Relaxed structures from a DFT study of Al in place of Hf paired with a vacancy of O at the 180° domain wall on (010) in polar orthorhombic (Pca21) Hf0.5Zr0.5O2

They can include metastable forms and reference structures, such as a clean host or a free molecule. Learned potentials proposed many of the starting structures, and made any amorphous part.

The defect with the wall at one place (AlHf27O111Zr28, charge +1), relaxed in r2SCAN+rVV10:
167
Lattice="5.0629 5.2509 0 -5.0629 5.2509 0 0.001 0.0001 35.2089" pbc="T T T"
O -1.265 1.373 0.212
O -3.813 6.511 0.216
O 1.25 6.51 0.219
O -1.265 6.624 0.215
Hf 0.024 2.808 1.158
Zr -2.509 5.077 1.165
Zr 2.555 5.077 1.166
Hf 0.025 8.059 1.159
O 1.901 3.274 2.104
O -0.621 4.562 2.133
O 1.901 8.525 2.104
O -0.621 9.813 2.133
O -0.614 1.935 2.88
O -3.157 5.904 2.905
O 1.907 5.904 2.906
O -0.613 7.186 2.88
Hf 0.041 0.177 3.86
Hf 0.041 5.428 3.86
Zr -2.49 7.709 3.853
Zr 2.573 7.709 3.853
O -1.218 3.868 4.818
O -3.765 4.014 4.815
O 1.298 4.014 4.815
O -1.219 9.119 4.818
O 1.3 1.389 5.237
O -1.217 6.493 5.235
O 3.846 6.494 5.235
O 1.3 6.64 5.237
Hf 0.041 2.803 6.187
Zr -2.491 5.084 6.194
Zr 2.572 5.084 6.193
Hf 0.041 8.054 6.187
O -3.157 3.281 7.147
O 1.906 3.281 7.147
O -0.613 4.561 7.173
O -0.613 9.812 7.173
O -0.619 1.94 7.92
O -3.159 5.901 7.949
O 1.904 5.901 7.949
O -0.619 7.191 7.921
Hf 0.026 0.185 8.889
Hf 0.026 5.437 8.889
Zr -2.506 7.706 8.882
Zr 2.556 7.706 8.882
O 1.253 3.89 9.836
O -1.263 4.002 9.838
O 3.8 4.002 9.838
O 1.253 9.141 9.836
O 1.28 1.381 10.281
O -1.236 6.511 10.285
O 3.827 6.512 10.284
O 1.28 6.632 10.281
Hf -0.014 2.811 11.198
Zr -2.545 5.082 11.204
Zr 2.519 5.083 11.204
Hf -0.014 8.062 11.201
O -1.885 3.283 12.174
O 0.635 4.559 12.204
O -1.887 8.534 12.175
O 0.634 9.811 12.203
O 0.614 1.939 12.944
O 0.609 7.193 12.945
O -1.911 5.902 12.973
O 3.155 5.907 12.969
Hf -0.047 0.186 13.9
Hf -0.049 5.428 13.901
Zr -2.582 7.712 13.89
Zr 2.485 7.716 13.893
O 1.217 3.86 14.891
O -1.294 4.022 14.896
O 3.763 4.025 14.892
O 1.218 9.126 14.893
O -1.313 1.409 15.293
O -3.864 6.489 15.313
O 1.202 6.491 15.293
O -1.316 6.659 15.301
Hf -0.041 2.798 16.249
Zr -2.573 5.099 16.246
Zr 2.484 5.096 16.23
Hf -0.049 8.064 16.218
O -1.869 3.31 17.242
O 0.641 4.542 17.255
O -1.863 8.567 17.265
O 0.651 9.785 17.29
O 0.62 7.171 17.941
O 0.627 1.934 18.019
O -1.922 5.931 17.998
O 3.186 5.925 17.958
Hf -0.07 0.182 18.948
Hf -0.06 5.447 18.921
Zr -2.58 7.747 18.95
Zr 2.424 7.708 18.891
O 1.196 3.898 19.929
O -1.319 4.046 19.931
O 3.747 4.086 19.997
O 1.195 9.107 19.974
O -1.373 1.442 20.269
O 1.192 6.436 20.305
O -1.321 6.695 20.304
O 1.143 1.272 20.493
Hf -0.143 2.864 21.131
Hf -0.02 8.026 21.318
Zr -2.612 5.085 21.351
Zr 2.53 5.131 21.375
O -1.781 3.35 22.317
O -1.782 8.57 22.32
O 0.814 4.183 22.471
O 0.736 9.729 22.454
O 0.872 6.933 22.837
O -1.757 6.01 22.925
O 3.623 5.997 22.939
Al -0.085 10.395 23.942
Hf -0.046 5.341 23.971
Zr 2.532 7.647 24.008
Zr -2.489 7.76 24.031
O -3.967 6.326 24.763
O -1.323 4.049 24.945
O 3.826 4.065 24.897
O 1.229 3.737 25.018
O 1.241 8.931 25.011
O 1.163 6.356 25.288
O -1.357 6.663 25.346
O 3.663 6.678 25.45
Hf -0.128 2.801 26.341
Zr -2.687 5.093 26.281
Hf -0.037 8.001 26.345
Zr 2.506 5.085 26.357
O -1.887 3.368 27.315
O 0.657 4.519 27.335
O -1.847 8.563 27.274
O 0.612 9.793 27.28
O 0.738 1.827 27.862
O -1.849 5.935 27.972
O 3.207 5.943 28.049
O 0.694 7.143 27.994
Hf -0.043 0.156 29.025
Hf -0.048 5.407 29.012
Zr -2.56 7.699 28.991
Zr 2.494 7.714 29.037
O 1.205 3.833 29.96
O -1.312 4.029 29.979
O 3.754 4.02 29.962
O 1.2 9.103 29.962
O -3.847 6.484 30.333
O -1.286 1.393 30.379
O 1.217 6.479 30.376
O -1.304 6.647 30.36
Hf -0.041 2.803 31.358
Zr -2.583 5.088 31.366
Zr 2.485 5.076 31.361
Hf -0.05 8.044 31.356
O -1.907 3.28 32.295
O 0.62 4.559 32.321
O -1.904 8.524 32.294
O 0.612 9.812 32.312
O 0.645 1.923 33.052
O -1.882 5.904 33.084
O 3.175 5.903 33.084
O 0.633 7.183 33.063
Zr 2.517 7.703 34.05
Hf -0.016 0.18 34.055
Hf -0.013 5.432 34.058
Zr -2.543 7.703 34.053
O -1.237 3.883 34.978
O -3.785 4.002 34.979
O 1.279 4.001 34.981
O -1.237 9.134 34.979

The defect with the wall at one place (AlHf27O111Zr28, charge +1), relaxed in r2SCAN+rVV10:
167
Lattice="5.0629 5.2509 0 -5.0629 5.2509 0 0.001 0.0001 35.2089" pbc="T T T"
O -1.218 1.383 0.231
O -3.765 6.514 0.234
O 1.298 6.513 0.235
O -1.218 6.634 0.231
Hf 0.076 2.813 1.147
Zr -2.456 5.085 1.154
Zr 2.607 5.084 1.154
Hf 0.076 8.064 1.15
O -3.114 3.285 2.124
O 1.947 3.285 2.123
O -0.573 4.561 2.153
O -0.572 9.813 2.152
O -0.552 1.941 2.894
O -3.092 5.909 2.919
O 1.974 5.904 2.923
O -0.547 7.195 2.895
Hf 0.11 0.189 3.85
Zr -2.423 7.718 3.842
Zr 2.645 7.714 3.839
Hf 0.111 5.431 3.851
O -1.154 3.862 4.84
O -3.701 4.027 4.841
O 1.356 4.024 4.846
O -1.156 9.128 4.842
O -1.14 6.493 5.242
O -3.688 6.662 5.242
O -1.136 1.241 5.262
O 1.378 6.661 5.251
Hf 0.103 2.8 6.198
Zr -2.421 5.098 6.179
Zr 2.635 5.101 6.196
Hf 0.111 8.066 6.167
O -3.138 3.318 7.215
O 1.932 3.312 7.191
O -0.579 4.544 7.205
O -0.588 9.786 7.24
O -3.124 5.926 7.907
O 1.985 5.932 7.948
O -0.558 7.173 7.89
O -0.565 1.936 7.969
Zr -2.361 7.71 8.839
Hf 0.132 0.183 8.898
Hf 0.123 5.449 8.87
Zr 2.642 7.748 8.899
O -1.134 3.9 9.879
O 1.381 4.048 9.881
O -3.685 4.088 9.947
O -1.133 9.108 9.924
O -3.627 6.695 10.218
O -1.13 6.436 10.254
O 1.383 6.697 10.253
O -1.081 1.273 10.443
Hf 0.205 2.864 11.081
Zr -2.467 5.133 11.325
Zr 2.674 5.086 11.3
Hf 0.082 8.026 11.268
O 1.843 3.351 12.267
O 1.843 8.571 12.27
O -0.754 4.182 12.421
O -0.676 9.728 12.405
O -0.814 6.932 12.785
O -3.565 5.998 12.888
O 1.816 6.012 12.873
Al -4.916 5.145 13.891
Hf 0.107 5.34 13.92
Zr -2.47 7.648 13.957
Zr 2.55 7.761 13.98
O 4.026 6.324 14.711
O -3.764 4.066 14.846
O 1.385 4.05 14.894
O -1.167 3.736 14.969
O -1.18 8.93 14.961
O -1.102 6.355 15.237
O 1.418 6.664 15.295
O -3.603 6.679 15.398
Zr 2.749 5.094 16.229
Hf 0.19 2.802 16.292
Zr -2.445 5.085 16.305
Hf 0.098 8 16.295
O -3.156 3.313 17.224
O -0.551 9.792 17.23
O 1.948 3.369 17.265
O -0.596 4.519 17.286
O -0.679 1.826 17.81
O 1.909 5.935 17.92
O -0.634 7.142 17.943
O -3.147 5.944 17.998
Zr 2.622 7.699 18.94
Hf 0.104 0.155 18.974
Hf 0.11 5.407 18.961
Zr -2.433 7.714 18.986
O -1.143 3.832 19.91
O -3.692 4.02 19.911
O 1.373 4.029 19.929
O -1.139 9.103 19.912
O -1.154 1.232 20.282
O -1.155 6.479 20.325
O -3.716 6.644 20.328
O 1.366 6.647 20.309
Hf 0.103 2.802 21.308
Zr -2.423 5.075 21.311
Zr 2.645 5.087 21.316
Hf 0.111 8.044 21.305
O -3.096 3.273 22.244
O 1.969 3.279 22.244
O -0.557 4.558 22.27
O -0.55 9.811 22.262
O -0.583 1.922 23.001
O -3.113 5.902 23.034
O 1.944 5.904 23.034
O -0.57 7.183 23.013
Hf 0.078 0.179 24.005
Hf 0.075 5.431 24.008
Zr -2.455 7.703 24
Zr 2.605 7.703 24.003
O 1.3 3.883 24.928
O -1.216 4 24.931
O 3.847 4.002 24.929
O 1.3 9.134 24.928
O -1.188 1.26 25.374
O -1.189 6.511 25.378
O -3.737 6.624 25.37
O 1.327 6.624 25.374
Hf 0.038 2.808 26.317
Zr -2.493 5.078 26.325
Zr 2.571 5.077 26.324
Hf 0.037 8.059 26.317
O -1.839 3.274 27.263
O -4.381 4.563 27.291
O 0.683 4.563 27.292
O -1.839 8.525 27.263
O 0.676 1.935 28.038
O 0.675 7.187 28.039
O -1.845 5.904 28.065
O 3.219 5.904 28.064
Hf 0.021 0.178 29.019
Hf 0.021 5.429 29.019
Zr -2.51 7.709 29.012
Zr 2.553 7.709 29.012
O 1.281 3.869 29.977
O -1.236 4.015 29.974
O 3.827 4.015 29.974
O 1.281 9.12 29.977
O -1.237 1.39 30.396
O -3.784 6.494 30.394
O 1.279 6.494 30.394
O -1.237 6.641 30.396
Hf 0.022 2.804 31.346
Hf 0.022 8.055 31.345
Zr -2.51 5.085 31.352
Zr 2.553 5.085 31.352
O -1.843 3.282 32.306
O -4.387 4.562 32.331
O 0.676 4.562 32.331
O -1.843 8.533 32.306
O 0.682 1.941 33.079
O -1.841 5.902 33.107
O 3.222 5.902 33.108
O 0.682 7.193 33.079
Hf 0.037 0.187 34.047
Hf 0.037 5.438 34.047
Zr -2.493 7.707 34.041
Zr 2.569 7.707 34.041
O -1.19 3.892 34.994
O -3.736 4.004 34.997
O 1.326 4.004 34.996
O -1.19 9.143 34.995

The defect with the wall at one place (AlHf27O111Zr28, charge +1), relaxed in r2SCAN+rVV10:
167
Lattice="5.0629 5.2509 0 -5.0629 5.2509 0 0.001 0.0001 35.2089" pbc="T T T"
O -1.276 1.378 0.224
O -3.823 6.512 0.227
O 1.24 6.512 0.227
O -1.276 6.629 0.224
Hf 0.015 2.811 1.155
Zr -2.517 5.081 1.161
Zr 2.546 5.081 1.161
Hf 0.015 8.062 1.155
O 1.891 3.279 2.114
O -0.631 4.564 2.143
O 1.891 8.53 2.114
O -0.631 9.814 2.143
O -0.617 1.941 2.89
O -3.161 5.905 2.916
O 1.902 5.905 2.915
O -0.617 7.192 2.89
Zr -2.495 7.711 3.85
Zr 2.567 7.711 3.849
Hf 0.036 0.181 3.857
Hf 0.036 5.433 3.857
O -1.229 3.873 4.828
O -3.774 4.017 4.826
O 1.289 4.017 4.824
O -1.228 9.123 4.829
O 1.298 1.393 5.248
O -1.219 6.496 5.245
O 3.844 6.496 5.245
O 1.297 6.645 5.248
Hf 0.035 2.807 6.182
Zr -2.497 5.088 6.189
Zr 2.566 5.09 6.191
Hf 0.034 8.056 6.186
O -3.166 3.288 7.159
O 1.898 3.286 7.156
O -0.622 4.562 7.184
O -0.621 9.813 7.184
O -0.619 1.946 7.926
O -0.623 7.196 7.931
O -3.164 5.904 7.961
O 1.903 5.902 7.96
Hf 0.023 0.193 8.884
Hf 0.024 5.438 8.887
Zr -2.515 7.705 8.877
Zr 2.558 7.713 8.88
O 1.249 3.887 9.842
O 3.795 4.003 9.848
O 1.251 9.153 9.847
O -1.26 4.002 9.853
O 1.278 1.385 10.305
O -1.238 6.516 10.295
O 3.827 6.514 10.286
O 1.279 6.643 10.286
Hf -0.016 2.811 11.213
Zr -2.546 5.091 11.209
Zr 2.512 5.088 11.192
Hf -0.023 8.075 11.181
O -1.883 3.288 12.182
O 0.629 4.565 12.198
O -1.878 8.548 12.206
O 0.636 9.806 12.232
O 3.165 5.908 12.945
O 0.599 7.193 12.93
O 0.608 1.952 13.004
O -1.943 5.915 12.985
Hf -0.066 0.185 13.912
Hf -0.056 5.453 13.886
Zr -2.575 7.742 13.915
Zr 2.43 7.702 13.856
O 1.204 3.906 14.885
O -1.312 4.039 14.886
O 1.202 9.115 14.931
O 3.754 4.078 14.954
O -1.363 1.437 15.238
O 1.201 6.44 15.273
O -1.312 6.69 15.272
O 1.154 1.278 15.459
Hf -0.134 2.866 16.09
Zr -2.605 5.085 16.31
Zr 2.538 5.129 16.336
Hf -0.013 8.028 16.279
O -1.775 3.349 17.276
O -1.777 8.568 17.28
O 0.819 4.186 17.429
O 0.74 9.73 17.413
O 0.873 6.937 17.802
O -1.756 6.008 17.888
O 3.624 5.993 17.905
Hf -0.042 5.34 18.932
Al -0.081 10.393 18.903
Zr 2.534 7.647 18.968
Zr -2.486 7.758 18.991
O -3.964 6.324 19.724
O -1.322 4.05 19.906
O 3.828 4.065 19.858
O 1.23 3.735 19.978
O 1.242 8.931 19.971
O 1.165 6.355 20.25
O -1.354 6.664 20.307
O 3.665 6.679 20.411
Zr -2.686 5.094 21.242
Hf -0.126 2.801 21.302
Zr 2.508 5.085 21.317
Hf -0.034 7.999 21.306
O -1.841 8.565 22.238
O 0.617 9.788 22.244
O -1.882 3.37 22.279
O 0.663 4.515 22.3
O 0.743 1.822 22.817
O -1.846 5.936 22.93
O 3.209 5.944 23.008
O 0.697 7.139 22.952
Hf -0.046 0.152 23.985
Hf -0.051 5.404 23.972
Zr -2.564 7.7 23.95
Zr 2.491 7.715 23.997
O 1.2 3.826 24.928
O -1.316 4.034 24.948
O 3.749 4.025 24.93
O 1.196 9.096 24.93
O -1.289 1.4 25.335
O -3.85 6.476 25.289
O 1.214 6.471 25.333
O -1.307 6.654 25.316
Hf -0.042 2.798 26.324
Zr -2.584 5.091 26.331
Zr 2.484 5.079 26.326
Hf -0.051 8.038 26.321
O -1.882 3.295 27.281
O 0.645 4.539 27.308
O -1.881 8.54 27.279
O 0.637 9.792 27.299
O 0.661 1.901 27.994
O -1.864 5.924 28.026
O 3.192 5.923 28.026
O 0.648 7.162 28.006
Hf -0.038 0.168 29.019
Hf -0.035 5.42 29.022
Zr -2.567 7.711 29.016
Zr 2.493 7.712 29.013
O 1.214 3.855 29.974
O -1.303 4.022 29.972
O 3.76 4.021 29.972
O 1.213 9.109 29.973
O -1.296 1.392 30.379
O -3.844 6.486 30.377
O 1.219 6.486 30.381
O -1.297 6.642 30.382
Hf -0.044 2.8 31.352
Zr -2.575 5.083 31.36
Zr 2.489 5.083 31.361
Hf -0.042 8.052 31.352
O -1.906 3.277 32.301
O 3.158 3.277 32.301
O 0.614 4.56 32.327
O 0.614 9.811 32.326
O 0.628 1.934 33.069
O -1.896 5.902 33.099
O 3.168 5.903 33.098
O 0.627 7.186 33.07
Zr -2.552 7.705 34.048
Zr 2.51 7.706 34.048
Hf -0.022 0.184 34.053
Hf -0.022 5.434 34.053
O -1.248 3.888 34.988
O -3.795 4.003 34.99
O 1.268 4.002 34.99
O -1.248 9.139 34.988

The defect with the wall at one place (AlHf27O111Zr28, charge +1), relaxed in r2SCAN+rVV10:
167
Lattice="5.0629 5.2509 0 -5.0629 5.2509 0 0.001 0.0001 35.2089" pbc="T T T"
O -1.278 1.38 0.223
O -3.826 6.515 0.227
O 1.236 6.515 0.227
O -1.278 6.631 0.223
Hf 0.012 2.814 1.155
Zr -2.521 5.085 1.162
Zr 2.542 5.085 1.162
Hf 0.012 8.065 1.154
O 1.884 3.285 2.116
O -0.637 4.567 2.144
O 1.884 8.536 2.116
O -0.637 9.818 2.144
O -0.624 1.946 2.888
O -3.166 5.912 2.914
O 1.897 5.912 2.914
O -0.624 7.197 2.888
Zr -2.498 7.72 3.849
Zr 2.564 7.719 3.849
Hf 0.032 0.188 3.856
Hf 0.033 5.439 3.855
O -1.232 3.877 4.834
O -3.778 4.03 4.831
O 1.285 4.03 4.832
O -1.232 9.128 4.834
O 1.293 1.409 5.244
O -1.223 6.498 5.241
O 3.841 6.499 5.242
O 1.293 6.661 5.243
Hf 0.027 2.813 6.186
Zr -2.505 5.102 6.192
Zr 2.558 5.103 6.195
Hf 0.026 8.064 6.187
O 1.863 3.314 7.181
O -0.658 4.554 7.208
O 1.862 8.566 7.182
O -0.655 9.808 7.208
O -0.643 1.942 7.915
O -3.188 5.935 7.94
O 1.876 5.933 7.939
O -0.649 7.189 7.911
Hf 0.034 0.195 8.887
Hf 0.03 5.444 8.886
Zr -2.501 7.726 8.878
Zr 2.567 7.735 8.881
O -1.237 3.887 9.886
O -3.777 4.048 9.879
O 1.282 4.035 9.873
O -1.23 9.133 9.875
O 1.304 1.414 10.299
O -1.215 6.508 10.286
O 3.85 6.507 10.29
O 1.299 6.673 10.277
Hf 0.037 2.823 11.23
Zr -2.497 5.116 11.24
Zr 2.562 5.099 11.209
Hf 0.032 8.074 11.21
O -3.184 3.326 12.207
O 1.904 3.303 12.216
O -0.63 4.58 12.226
O -0.634 9.831 12.242
O -0.612 1.966 12.985
O 1.876 5.939 12.951
O -0.627 7.235 12.969
O -3.162 5.927 13.058
Hf 0.024 0.185 13.924
Hf 0.027 5.481 13.909
Zr -2.498 7.738 13.949
Zr 2.521 7.693 13.893
O 1.245 3.939 14.873
O -1.271 4.016 14.866
O 3.803 4.025 14.94
O 1.247 9.142 14.92
O -1.229 6.517 15.318
O 3.808 6.519 15.283
O 1.296 6.608 15.31
O 1.268 1.423 15.477
Hf -0.1 2.88 16.084
Zr -2.563 5.083 16.3
Zr 2.592 5.101 16.337
Hf 0.029 8.043 16.282
O -1.794 3.3 17.242
O -1.79 8.532 17.26
O 0.793 4.216 17.403
O -4.346 4.515 17.383
O -1.788 5.966 17.934
O 0.812 6.971 17.858
O 3.57 5.946 17.96
Hf -0.038 5.34 18.947
Al -0.067 10.368 18.924
Zr 2.536 7.63 18.977
Zr -2.474 7.732 18.997
O -3.976 6.336 19.746
O -1.317 4.021 19.899
O 3.832 4.035 19.864
O 1.237 3.736 19.959
O 1.235 8.946 19.951
O 1.172 6.359 20.271
O -1.349 6.641 20.326
O 3.665 6.661 20.429
Hf -0.11 2.781 21.289
Zr -2.672 5.074 21.25
Zr 2.513 5.07 21.32
Hf -0.026 7.993 21.306
O -1.841 8.546 22.238
O 0.621 9.778 22.244
O -1.881 3.351 22.271
O 0.659 4.503 22.292
O 0.739 1.815 22.826
O -1.851 5.917 22.941
O 3.203 5.925 23.017
O 0.692 7.132 22.96
Hf -0.042 0.143 23.988
Hf -0.046 5.393 23.972
Zr -2.56 7.688 23.954
Zr 2.495 7.703 23.996
O 1.204 3.819 24.926
O -1.312 4.021 24.946
O 3.754 4.012 24.931
O 1.201 9.089 24.93
O -1.284 1.389 25.337
O -3.846 6.468 25.293
O 1.218 6.463 25.335
O -1.302 6.641 25.319
Hf -0.039 2.79 26.323
Zr -2.58 5.082 26.331
Zr 2.488 5.071 26.327
Hf -0.046 8.03 26.32
O -1.88 3.287 27.28
O 0.646 4.533 27.307
O -1.879 8.531 27.279
O 0.639 9.785 27.299
O 0.662 1.896 27.995
O -1.864 5.917 28.027
O 3.193 5.916 28.026
O 0.649 7.156 28.007
Hf -0.037 0.163 29.018
Hf -0.034 5.415 29.021
Zr -2.566 7.706 29.016
Zr 2.494 7.706 29.013
O 1.215 3.852 29.974
O -1.302 4.018 29.971
O 3.761 4.017 29.971
O 1.214 9.105 29.972
O -1.296 1.388 30.378
O -3.844 6.483 30.378
O 1.22 6.483 30.381
O -1.296 6.638 30.382
Hf -0.044 2.798 31.351
Zr -2.575 5.08 31.36
Zr 2.489 5.08 31.36
Hf -0.043 8.05 31.351
O -1.906 3.276 32.3
O 3.158 3.276 32.301
O 0.613 4.559 32.326
O 0.612 9.81 32.325
O 0.626 1.934 33.069
O -1.898 5.902 33.098
O 3.166 5.903 33.098
O 0.626 7.185 33.07
Zr -2.555 7.706 34.047
Zr 2.508 7.707 34.048
Hf -0.024 0.184 34.052
Hf -0.024 5.435 34.052
O -1.251 3.89 34.988
O -3.797 4.005 34.99
O 1.266 4.004 34.99
O -1.251 9.141 34.988

The defect with the wall at one place (AlHf27O111Zr28, charge +1), relaxed in r2SCAN+rVV10:
167
Lattice="5.0629 5.2509 0 -5.0629 5.2509 0 0.001 0.0001 35.2089" pbc="T T T"
O -1.211 1.37 0.219
O -3.759 6.505 0.224
O 1.304 6.505 0.223
O -1.21 6.621 0.219
Hf 0.08 2.804 1.152
Zr -2.453 5.076 1.159
Zr 2.61 5.076 1.159
Hf 0.08 8.055 1.151
O -3.111 3.276 2.112
O 1.952 3.276 2.112
O -0.568 4.558 2.141
O -0.569 9.809 2.141
O -0.555 1.937 2.884
O -3.097 5.904 2.91
O 1.966 5.904 2.91
O -0.555 7.188 2.884
Zr -2.428 7.712 3.847
Zr 2.634 7.712 3.847
Hf 0.102 0.179 3.853
Hf 0.102 5.43 3.853
O -1.161 3.868 4.831
O -3.707 4.023 4.829
O 1.356 4.022 4.829
O -1.161 9.119 4.831
O -1.152 1.239 5.238
O -1.152 6.49 5.237
O -3.7 6.654 5.239
O 1.364 6.653 5.241
Hf 0.097 2.805 6.183
Zr -2.434 5.096 6.192
Zr 2.63 5.095 6.192
Hf 0.097 8.056 6.185
O -3.131 3.308 7.181
O 1.93 3.309 7.18
O -0.588 4.546 7.207
O -0.586 9.798 7.207
O -0.578 1.929 7.907
O -3.117 5.93 7.933
O 1.949 5.926 7.937
O -0.575 7.183 7.907
Hf 0.106 0.192 8.884
Hf 0.108 5.435 8.885
Zr -2.425 7.729 8.878
Zr 2.642 7.725 8.876
O -1.156 3.867 9.88
O -3.701 4.041 9.881
O 1.357 4.039 9.884
O -1.157 9.132 9.881
O -1.136 1.247 10.293
O -1.139 6.5 10.276
O -3.688 6.674 10.275
O 1.378 6.674 10.282
Hf 0.105 2.812 11.235
Zr -2.422 5.109 11.22
Zr 2.635 5.112 11.234
Hf 0.111 8.077 11.207
O -3.135 3.329 12.248
O 1.938 3.32 12.225
O -0.572 4.564 12.236
O -0.584 9.806 12.268
O -0.566 7.194 12.936
O -0.568 1.953 13.002
O -3.124 5.938 12.953
O 1.974 5.947 12.985
Hf 0.118 0.199 13.934
Hf 0.106 5.472 13.909
Zr -2.38 7.721 13.886
Zr 2.631 7.755 13.939
O -1.153 3.931 14.893
O 1.367 4.056 14.895
O -1.147 9.137 14.943
O -3.698 4.088 14.97
O -1.141 6.473 15.317
O -3.648 6.689 15.274
O 1.369 6.697 15.304
O -1.103 1.309 15.459
Hf 0.191 2.9 16.102
Zr 2.667 5.104 16.332
Hf 0.078 8.061 16.293
Zr -2.477 5.137 16.351
O 1.898 3.32 17.247
O -3.16 3.305 17.267
O -0.681 4.29 17.387
O -0.623 9.805 17.378
O -0.751 7.028 17.884
O -3.495 5.964 18.013
O 1.861 5.984 17.963
Hf 0.061 5.406 18.979
Zr -2.525 7.642 18.997
Zr 2.516 7.768 19.016
Al 0.062 10.386 18.964
O -0.953 1.324 19.709
O 1.245 3.852 19.849
O -1.274 4.013 19.914
O 3.819 4.002 19.916
O 1.196 9.162 19.858
O -1.14 6.499 20.317
O 1.384 6.623 20.359
O -3.628 6.652 20.497
Hf 0.028 2.744 21.254
Zr 2.548 5.012 21.266
Zr -2.513 5.086 21.305
Hf 0.009 8.056 21.312
O -1.861 3.188 22.163
O 0.711 4.503 22.221
O -1.836 8.497 22.238
O 0.707 9.768 22.277
O 3.301 5.914 22.88
O 0.665 1.921 23.011
O -1.826 5.871 23.015
O 0.68 7.13 22.983
Hf 0.027 0.156 23.988
Hf 0.024 5.387 23.982
Zr -2.521 7.681 23.994
Zr 2.546 7.69 23.959
O 1.268 3.832 24.933
O -1.25 3.987 24.912
O 3.81 4.005 24.916
O 1.273 9.077 24.93
O -1.246 1.365 25.305
O 1.288 6.449 25.318
O -3.78 6.456 25.348
O -1.228 6.612 25.338
Hf 0.013 2.768 26.315
Zr -2.507 5.054 26.328
Zr 2.549 5.061 26.328
Hf 0.022 8.023 26.314
O -1.82 3.262 27.269
O 0.695 4.517 27.297
O -1.818 8.516 27.268
O 0.701 9.77 27.3
O 0.707 1.893 28.003
O -1.814 5.897 28.032
O 3.257 5.902 28.025
O 0.715 7.137 27.994
Hf 0.029 0.151 29.017
Hf 0.026 5.402 29.016
Zr -2.506 7.693 29.011
Zr 2.558 7.691 29.014
O 1.278 3.842 29.968
O -1.239 4.002 29.966
O 3.823 4.004 29.965
O 1.278 9.091 29.969
O -1.233 1.374 30.378
O -3.779 6.471 30.377
O 1.283 6.471 30.373
O -1.232 6.626 30.377
Hf 0.021 2.786 31.348
Hf 0.02 8.038 31.348
Zr -2.51 5.068 31.358
Zr 2.553 5.068 31.357
O -1.84 3.265 32.297
O 0.676 4.548 32.321
O -1.841 8.516 32.297
O 0.677 9.799 32.321
O 0.692 1.923 33.066
O -1.832 5.891 33.094
O 3.231 5.891 33.094
O 0.693 7.174 33.065
Hf 0.043 0.174 34.049
Hf 0.043 5.425 34.049
Zr -2.488 7.696 34.046
Zr 2.575 7.696 34.045
O -1.183 3.88 34.985
O -3.73 3.995 34.986
O 1.333 3.995 34.986
O -1.184 9.131 34.985
